Relaxed structures from a DFT study of interstitial F at the prismatic ⟨a⟩ edge dislocation in Co (P63/mmc)

They can include metastable forms and reference structures, such as a clean host or a free molecule. Learned potentials proposed many of the starting structures, and made any amorphous part.

The defect in the dipole's cell (Co648F, net moment 1072.9 μB), relaxed in RPBE with the first 416 atoms held:
649
Lattice="34.2018 0 0 1.196 26.1624 0 0 0 8.156" pbc="T T T"
Co 15.282 1.448 0.001
Co 33.582 1.363 0.001
Co 2.027 1.491 0.001
Co 4.681 1.609 0.001
Co 12.645 1.569 0.001
Co 7.336 1.68 0.001
Co 10.004 1.654 0.001
Co 19.279 3.416 0.001
Co 32.184 3.433 0.001
Co 0.604 3.548 0.001
Co 16.681 3.523 0.001
Co 14.055 3.643 0.001
Co 3.256 3.677 0.001
Co 5.948 3.788 0.001
Co 8.689 3.794 0.001
Co 11.393 3.764 0.001
Co 20.625 5.539 0.001
Co 23.17 5.476 0.001
Co 25.712 5.454 0
Co 28.258 5.478 0
Co 30.814 5.542 0
Co 18.069 5.632 0.001
Co 33.387 5.639 0
Co 15.489 5.74 0.001
Co 1.791 5.756 0
Co 4.462 5.893 0
Co 12.86 5.859 0.001
Co 7.307 5.96 0.001
Co 10.089 5.976 0.001
Co 24.451 7.643 0
Co 26.961 7.641 0
Co 21.945 7.691 0.001
Co 29.471 7.686 0
Co 19.448 7.778 0.001
Co 31.973 7.774 0
Co 16.964 7.889 0.001
Co 34.456 7.896 0.001
Co 14.511 8.026 0.001
Co 2.693 8.055 0.001
Co 12.108 8.194 0.001
Co 5.075 8.252 0.001
Co 7.418 8.374 0.002
Co 9.756 8.363 0.001
Co 25.699 9.824 0
Co 28.177 9.848 0
Co 20.755 9.941 0.001
Co 23.222 9.857 0
Co 30.647 9.928 0
Co 33.101 10.05 0.001
Co 18.301 10.056 0.001
Co 1.332 10.203 0.001
Co 15.864 10.191 0.001
Co 13.442 10.341 0.001
Co 3.75 10.373 0.001
Co 6.172 10.517 0.001
Co 11.025 10.488 0.001
Co 8.597 10.565 0.001
Co 19.579 12.227 0.001
Co 31.811 12.207 0.001
Co 17.148 12.363 0.001
Co 34.24 12.359 0.001
Co 2.466 12.515 0.001
Co 14.72 12.501 0.001
Co 4.905 12.645 0.001
Co 12.286 12.629 0.001
Co 7.365 12.718 0.001
Co 9.833 12.71 0.001
Co 1.202 14.665 0.001
Co 15.973 14.668 0.001
Co 3.648 14.791 0.001
Co 13.531 14.785 0.001
Co 6.114 14.875 0.001
Co 8.594 14.902 0.001
Co 11.071 14.87 0.001
Co 2.369 16.935 0.001
Co 14.794 16.94 0.001
Co 4.845 17.024 0.001
Co 12.322 17.026 0.001
Co 7.337 17.072 0.001
Co 9.833 17.072 0.001
Co 3.535 19.158 0.001
Co 6.054 19.223 0.001
Co 8.577 19.248 0.001
Co 11.097 19.229 0.001
Co 13.61 19.169 0.001
Co 2.163 21.256 0.001
Co 4.732 21.344 0.001
Co 14.95 21.284 0.001
Co 7.291 21.399 0.001
Co 9.845 21.406 0.001
Co 12.396 21.365 0.001
Co 3.377 23.429 0.001
Co 5.975 23.517 0.001
Co 11.141 23.542 0.001
Co 13.726 23.47 0.001
Co 8.561 23.56 0.001
Co 1.986 25.481 0.001
Co 15.089 25.548 0.001
Co 4.62 25.599 0.001
Co 12.473 25.646 0.001
Co 7.243 25.683 0.001
Co 9.857 25.705 0.001
Co 16.566 0.744 2.04
Co 0.731 0.806 2.04
Co 3.376 0.924 2.04
Co 13.939 0.867 2.04
Co 6.025 1.021 2.04
Co 8.662 1.047 2.04
Co 11.309 0.97 2.04
Co 30.901 2.732 2.04
Co 17.96 2.802 2.04
Co 33.513 2.845 2.04
Co 15.352 2.922 2.04
Co 1.942 2.969 2.04
Co 12.724 3.042 2.04
Co 4.597 3.087 2.04
Co 10.064 3.137 2.04
Co 7.308 3.195 2.04
Co 21.884 4.802 2.04
Co 24.435 4.759 2.039
Co 26.988 4.764 2.04
Co 29.547 4.817 2.04
Co 19.329 4.884 2.04
Co 32.116 4.905 2.04
Co 0.498 5.011 2.04
Co 16.766 4.986 2.04
Co 3.113 5.12 2.04
Co 14.178 5.092 2.04
Co 5.794 5.2 2.04
Co 8.76 5.176 2.04
Co 11.54 5.184 2.04
Co 23.183 6.936 2.039
Co 25.704 6.915 2.039
Co 28.227 6.94 2.039
Co 20.671 6.998 2.04
Co 30.746 7.003 2.039
Co 18.172 7.089 2.04
Co 33.251 7.098 2.04
Co 1.523 7.213 2.04
Co 15.695 7.195 2.04
Co 3.937 7.349 2.04
Co 13.263 7.314 2.04
Co 10.896 7.438 2.04
Co 6.281 7.463 2.041
Co 8.582 7.479 2.041
Co 21.96 9.141 2.04
Co 24.448 9.093 2.039
Co 26.944 9.091 2.039
Co 29.437 9.137 2.039
Co 19.489 9.227 2.04
Co 31.914 9.225 2.04
Co 17.037 9.339 2.04
Co 34.367 9.346 2.04
Co 2.593 9.495 2.04
Co 14.605 9.47 2.04
Co 12.192 9.616 2.04
Co 5.001 9.655 2.04
Co 9.791 9.741 2.04
Co 7.399 9.761 2.041
Co 20.752 11.383 2.04
Co 30.635 11.369 2.039
Co 18.31 11.501 2.04
Co 33.081 11.494 2.04
Co 1.31 11.644 2.04
Co 15.879 11.634 2.04
Co 3.734 11.798 2.04
Co 13.454 11.774 2.04
Co 6.161 11.919 2.04
Co 11.028 11.897 2.04
Co 8.596 11.958 2.04
Co 17.136 13.806 2.04
Co 34.246 13.8 2.04
Co 14.705 13.942 2.04
Co 2.472 13.952 2.04
Co 4.911 14.076 2.04
Co 7.362 14.142 2.04
Co 9.819 14.136 2.04
Co 12.267 14.062 2.04
Co 1.183 16.109 2.04
Co 15.982 16.112 2.04
Co 3.635 16.233 2.04
Co 13.528 16.227 2.04
Co 6.105 16.314 2.04
Co 8.584 16.34 2.04
Co 11.061 16.309 2.04
Co 2.308 18.386 2.04
Co 14.834 18.39 2.04
Co 4.811 18.475 2.04
Co 7.321 18.523 2.04
Co 9.83 18.522 2.04
Co 12.336 18.475 2.04
Co 3.465 20.619 2.04
Co 13.654 20.628 2.04
Co 6.022 20.685 2.04
Co 8.568 20.71 2.04
Co 11.11 20.689 2.04
Co 2.094 22.727 2.04
Co 4.695 22.818 2.04
Co 12.416 22.836 2.04
Co 14.999 22.752 2.04
Co 7.276 22.873 2.04
Co 9.846 22.879 2.04
Co 16.37 24.843 2.04
Co 3.33 24.912 2.04
Co 5.953 25.005 2.04
Co 8.555 25.049 2.04
Co 11.148 25.03 2.04
Co 13.756 24.95 2.04
Co 15.282 1.448 4.079
Co 33.582 1.363 4.079
Co 2.027 1.491 4.079
Co 4.681 1.609 4.079
Co 12.645 1.569 4.079
Co 7.336 1.68 4.079
Co 10.004 1.654 4.079
Co 19.279 3.416 4.079
Co 32.184 3.433 4.079
Co 0.604 3.548 4.078
Co 16.681 3.523 4.079
Co 14.055 3.643 4.079
Co 3.256 3.677 4.079
Co 5.948 3.788 4.079
Co 8.689 3.794 4.079
Co 11.393 3.764 4.079
Co 20.625 5.539 4.079
Co 23.17 5.476 4.079
Co 25.712 5.454 4.078
Co 28.258 5.478 4.078
Co 30.814 5.542 4.078
Co 18.069 5.632 4.079
Co 33.387 5.639 4.078
Co 15.489 5.74 4.079
Co 1.791 5.756 4.078
Co 4.462 5.893 4.078
Co 12.86 5.859 4.079
Co 7.307 5.96 4.079
Co 10.089 5.976 4.079
Co 24.451 7.643 4.078
Co 26.961 7.641 4.078
Co 21.945 7.691 4.079
Co 29.471 7.686 4.078
Co 19.448 7.778 4.079
Co 31.973 7.774 4.078
Co 16.964 7.889 4.079
Co 34.456 7.897 4.079
Co 14.511 8.026 4.079
Co 2.693 8.055 4.079
Co 12.108 8.194 4.079
Co 5.075 8.252 4.079
Co 7.418 8.374 4.08
Co 9.756 8.363 4.079
Co 25.699 9.824 4.078
Co 28.177 9.848 4.078
Co 20.755 9.941 4.079
Co 23.222 9.857 4.078
Co 30.647 9.928 4.078
Co 33.101 10.05 4.079
Co 18.301 10.056 4.079
Co 1.332 10.203 4.079
Co 15.864 10.191 4.079
Co 13.442 10.341 4.079
Co 3.75 10.373 4.079
Co 6.172 10.517 4.079
Co 11.025 10.488 4.079
Co 8.597 10.565 4.079
Co 19.579 12.227 4.079
Co 31.811 12.207 4.079
Co 17.148 12.363 4.079
Co 34.24 12.359 4.079
Co 2.466 12.515 4.079
Co 14.72 12.501 4.079
Co 4.905 12.645 4.079
Co 12.286 12.629 4.079
Co 7.365 12.718 4.079
Co 9.833 12.71 4.079
Co 1.202 14.665 4.079
Co 15.973 14.668 4.079
Co 3.648 14.791 4.079
Co 13.531 14.785 4.079
Co 6.114 14.875 4.079
Co 8.594 14.902 4.079
Co 11.071 14.87 4.079
Co 2.369 16.935 4.079
Co 14.794 16.94 4.079
Co 4.845 17.024 4.079
Co 12.322 17.026 4.079
Co 7.337 17.072 4.079
Co 9.833 17.072 4.079
Co 3.535 19.158 4.079
Co 6.054 19.223 4.079
Co 8.577 19.248 4.079
Co 11.097 19.229 4.079
Co 13.61 19.169 4.079
Co 2.163 21.256 4.079
Co 4.732 21.344 4.079
Co 14.95 21.284 4.079
Co 7.291 21.399 4.079
Co 9.845 21.406 4.079
Co 12.396 21.365 4.079
Co 3.377 23.429 4.079
Co 5.975 23.517 4.079
Co 11.141 23.542 4.079
Co 13.726 23.47 4.079
Co 8.561 23.56 4.079
Co 1.986 25.481 4.079
Co 15.089 25.548 4.079
Co 4.62 25.599 4.079
Co 12.473 25.646 4.079
Co 7.243 25.683 4.079
Co 9.857 25.705 4.079
Co 16.566 0.744 6.118
Co 0.731 0.806 6.118
Co 3.376 0.924 6.118
Co 13.939 0.867 6.118
Co 6.025 1.021 6.118
Co 8.662 1.047 6.118
Co 11.309 0.97 6.118
Co 30.901 2.732 6.118
Co 17.96 2.802 6.118
Co 33.513 2.845 6.118
Co 15.352 2.922 6.118
Co 1.942 2.969 6.118
Co 12.724 3.042 6.118
Co 4.597 3.087 6.118
Co 10.064 3.137 6.118
Co 7.308 3.195 6.118
Co 21.884 4.802 6.118
Co 24.435 4.759 6.117
Co 26.988 4.764 6.118
Co 29.547 4.817 6.118
Co 19.329 4.884 6.118
Co 32.116 4.905 6.118
Co 0.498 5.011 6.118
Co 16.766 4.986 6.118
Co 3.113 5.12 6.118
Co 14.178 5.092 6.118
Co 5.794 5.2 6.118
Co 8.76 5.176 6.118
Co 11.54 5.184 6.118
Co 23.183 6.936 6.117
Co 25.704 6.915 6.117
Co 28.227 6.94 6.117
Co 20.671 6.998 6.118
Co 30.746 7.003 6.117
Co 18.172 7.089 6.118
Co 33.251 7.098 6.118
Co 1.523 7.213 6.118
Co 15.695 7.195 6.118
Co 3.937 7.349 6.118
Co 13.263 7.314 6.118
Co 10.896 7.438 6.118
Co 6.281 7.463 6.119
Co 8.582 7.479 6.119
Co 21.96 9.141 6.118
Co 24.448 9.093 6.117
Co 26.944 9.091 6.117
Co 29.437 9.137 6.117
Co 19.489 9.227 6.118
Co 31.914 9.225 6.118
Co 17.037 9.339 6.118
Co 34.367 9.346 6.118
Co 2.593 9.495 6.118
Co 14.605 9.47 6.118
Co 12.192 9.616 6.118
Co 5.001 9.655 6.118
Co 9.791 9.741 6.118
Co 7.399 9.761 6.119
Co 20.752 11.383 6.118
Co 30.635 11.369 6.117
Co 18.31 11.501 6.118
Co 33.081 11.494 6.118
Co 1.31 11.644 6.118
Co 15.879 11.634 6.118
Co 3.734 11.798 6.118
Co 13.454 11.774 6.118
Co 6.161 11.919 6.118
Co 11.028 11.897 6.118
Co 8.596 11.958 6.118
Co 17.136 13.806 6.118
Co 34.246 13.8 6.118
Co 14.705 13.942 6.118
Co 2.472 13.952 6.118
Co 4.911 14.076 6.118
Co 7.362 14.142 6.118
Co 9.819 14.136 6.118
Co 12.267 14.062 6.118
Co 1.183 16.109 6.118
Co 15.982 16.112 6.118
Co 3.635 16.233 6.118
Co 13.528 16.227 6.118
Co 6.105 16.314 6.118
Co 8.584 16.34 6.118
Co 11.061 16.309 6.118
Co 2.308 18.386 6.118
Co 14.834 18.39 6.118
Co 4.811 18.475 6.118
Co 7.321 18.523 6.118
Co 9.83 18.522 6.118
Co 12.336 18.475 6.118
Co 3.465 20.619 6.118
Co 13.654 20.628 6.118
Co 6.022 20.685 6.118
Co 8.568 20.71 6.118
Co 11.11 20.689 6.118
Co 2.094 22.727 6.118
Co 4.695 22.818 6.118
Co 12.416 22.836 6.118
Co 14.999 22.752 6.118
Co 7.276 22.873 6.118
Co 9.846 22.879 6.118
Co 16.37 24.843 6.118
Co 3.33 24.912 6.118
Co 5.953 25.005 6.118
Co 8.555 25.049 6.118
Co 11.148 25.03 6.118
Co 13.756 24.95 6.118
Co 23.135 1.116 -0.001
Co 25.723 1.091 0
Co 20.511 1.226 0.004
Co 28.332 1.158 0.003
Co 17.898 1.334 0.002
Co 30.956 1.257 0.002
Co 21.868 3.326 0.002
Co 24.435 3.277 0.001
Co 27 3.285 0.001
Co 29.584 3.345 0.002
Co 24.463 12.021 0
Co 26.922 12.013 0
Co 22.015 12.101 0.001
Co 29.373 12.079 0
Co 25.688 14.186 0.004
Co 28.125 14.23 0
Co 23.253 14.26 0
Co 20.829 14.393 0.001
Co 18.404 14.533 0.001
Co 32.974 14.514 0.001
Co 22.09 16.551 0.002
Co 19.677 16.698 0.001
Co 31.694 16.664 0.002
Co 17.245 16.826 0.001
Co 34.12 16.81 0.001
Co 23.398 18.702 0.007
Co 28.011 18.664 0.049
Co 18.574 18.971 0.001
Co 1.038 19.06 0.001
Co 16.103 19.077 0.002
Co 28.618 20.945 0.017
Co 22.638 20.979 0.017
Co 31.235 21.043 0.01
Co 20.043 21.081 0.007
Co 17.488 21.186 0.003
Co 33.81 21.154 0.004
Co 27.028 22.912 0.014
Co 24.127 23.027 0.004
Co 21.495 23.143 0.001
Co 29.742 23.088 0.001
Co 32.369 23.208 0.003
Co 18.894 23.26 0.002
Co 34.978 23.324 0.002
Co 16.308 23.373 0.002
Co 28.28 25.128 0.01
Co 22.93 25.206 0.009
Co 20.309 25.319 0.003
Co 30.928 25.252 0.004
Co 17.698 25.435 0.002
Co 33.561 25.367 0.002
Co 25.713 18.615 0.11
Co 25.387 20.954 0.131
Co 24.423 0.434 2.04
Co 21.797 0.525 2.039
Co 27.042 0.473 2.04
Co 19.18 0.629 2.04
Co 29.666 0.566 2.04
Co 32.296 0.684 2.04
Co 23.142 2.614 2.039
Co 25.717 2.592 2.04
Co 28.303 2.644 2.04
Co 20.553 2.702 2.04
Co 23.21 11.293 2.039
Co 25.688 11.259 2.039
Co 28.17 11.284 2.039
Co 24.447 13.447 2.04
Co 26.921 13.435 2.039
Co 21.993 13.534 2.04
Co 29.383 13.508 2.039
Co 31.821 13.641 2.04
Co 19.562 13.667 2.04
Co 25.687 15.585 2.04
Co 28.122 15.63 2.039
Co 23.251 15.67 2.04
Co 20.837 15.827 2.04
Co 30.542 15.778 2.039
Co 18.417 15.976 2.04
Co 32.956 15.953 2.04
Co 26.888 17.743 2.04
Co 24.507 17.763 2.041
Co 29.238 17.886 2.039
Co 22.162 17.981 2.04
Co 19.761 18.141 2.039
Co 31.606 18.101 2.039
Co 17.31 18.273 2.04
Co 34.038 18.257 2.04
Co 24.066 20.163 2.039
Co 27.008 20.206 2.046
Co 29.881 20.24 2.039
Co 21.35 20.3 2.039
Co 18.752 20.42 2.039
Co 32.527 20.392 2.04
Co 16.196 20.531 2.04
Co 35.108 20.515 2.04
Co 22.831 22.416 2.038
Co 25.57 22.386 2.042
Co 28.379 22.37 2.038
Co 20.188 22.527 2.039
Co 31.056 22.48 2.041
Co 17.581 22.644 2.04
Co 33.691 22.611 2.04
Co 24.253 24.516 2.039
Co 26.953 24.471 2.04
Co 21.602 24.608 2.04
Co 29.624 24.552 2.041
Co 18.98 24.725 2.04
Co 32.267 24.673 2.04
Co 34.902 24.799 2.04
Co 25.715 18.616 3.971
Co 28.013 18.662 4.029
Co 25.366 20.953 3.957
Co 23.135 1.115 4.08
Co 25.723 1.09 4.079
Co 20.51 1.227 4.076
Co 28.332 1.157 4.077
Co 17.897 1.335 4.078
Co 30.956 1.257 4.078
Co 21.868 3.326 4.078
Co 24.435 3.277 4.078
Co 27 3.285 4.078
Co 29.584 3.345 4.078
Co 24.463 12.021 4.079
Co 26.922 12.013 4.079
Co 22.015 12.101 4.079
Co 29.374 12.079 4.078
Co 25.688 14.186 4.075
Co 28.125 14.23 4.078
Co 23.253 14.26 4.079
Co 20.829 14.393 4.079
Co 30.552 14.358 4.08
Co 18.404 14.533 4.079
Co 32.974 14.514 4.079
Co 24.494 16.402 4.089
Co 26.891 16.368 4.089
Co 29.288 16.498 4.084
Co 22.091 16.552 4.078
Co 19.677 16.698 4.078
Co 31.694 16.664 4.077
Co 17.245 16.826 4.079
Co 34.12 16.81 4.079
Co 23.398 18.703 4.071
Co 30.363 18.807 4.085
Co 21.011 18.854 4.081
Co 32.775 18.944 4.081
Co 18.574 18.971 4.078
Co 1.038 19.06 4.079
Co 16.103 19.077 4.078
Co 28.624 20.944 4.063
Co 22.635 20.98 4.061
Co 31.235 21.043 4.07
Co 20.043 21.081 4.072
Co 17.488 21.187 4.077
Co 33.81 21.154 4.076
Co 27.03 22.904 4.062
Co 24.119 23.031 4.071
Co 21.493 23.144 4.078
Co 29.743 23.088 4.078
Co 32.37 23.208 4.077
Co 18.894 23.26 4.077
Co 34.978 23.324 4.078
Co 16.307 23.373 4.078
Co 25.619 25.056 4.096
Co 28.279 25.126 4.07
Co 22.928 25.208 4.071
Co 20.308 25.32 4.077
Co 30.928 25.252 4.077
Co 17.697 25.435 4.078
Co 33.561 25.367 4.078
Co 24.424 0.457 6.117
Co 27.064 0.502 6.118
Co 19.173 0.635 6.118
Co 21.774 0.554 6.118
Co 29.674 0.576 6.118
Co 32.3 0.687 6.118
Co 23.141 2.621 6.118
Co 25.718 2.6 6.117
Co 20.547 2.71 6.118
Co 28.309 2.653 6.118
Co 23.209 11.292 6.117
Co 25.688 11.26 6.117
Co 28.171 11.284 6.117
Co 24.447 13.445 6.118
Co 26.92 13.436 6.117
Co 21.994 13.534 6.118
Co 29.381 13.511 6.117
Co 31.819 13.645 6.118
Co 19.562 13.666 6.118
Co 25.681 15.565 6.118
Co 28.122 15.641 6.117
Co 23.246 15.677 6.118
Co 20.833 15.827 6.118
Co 30.538 15.792 6.117
Co 18.415 15.974 6.118
Co 32.954 15.954 6.118
Co 24.534 17.788 6.118
Co 26.832 17.753 6.118
Co 29.2 17.935 6.117
Co 22.152 17.98 6.117
Co 19.751 18.142 6.117
Co 31.599 18.105 6.118
Co 17.303 18.271 6.118
Co 34.04 18.254 6.118
Co 23.622 20.049 6.116
Co 27.66 19.996 6.116
Co 21.25 20.317 6.117
Co 30.024 20.282 6.118
Co 18.72 20.422 6.117
Co 32.569 20.397 6.118
Co 16.189 20.532 6.118
Co 35.116 20.516 6.118
F 25.669 20.668 6.123
Co 22.78 22.437 6.117
Co 28.444 22.409 6.119
Co 20.163 22.538 6.117
Co 31.094 22.502 6.118
Co 17.573 22.647 6.118
Co 33.702 22.617 6.118
Co 25.586 22.722 6.107
Co 27.044 24.533 6.118
Co 21.579 24.62 6.118
Co 24.171 24.578 6.12
Co 29.653 24.57 6.119
Co 18.972 24.731 6.118
Co 32.28 24.685 6.118
Co 34.906 24.802 6.118
Co 24.494 16.401 8.148
Co 26.891 16.369 8.147
Co 29.288 16.499 8.149
Co 30.362 18.807 8.149
Co 25.62 25.06 8.14
Co 30.552 14.358 8.155
Co 21.011 18.854 8.154
Co 32.775 18.945 8.154
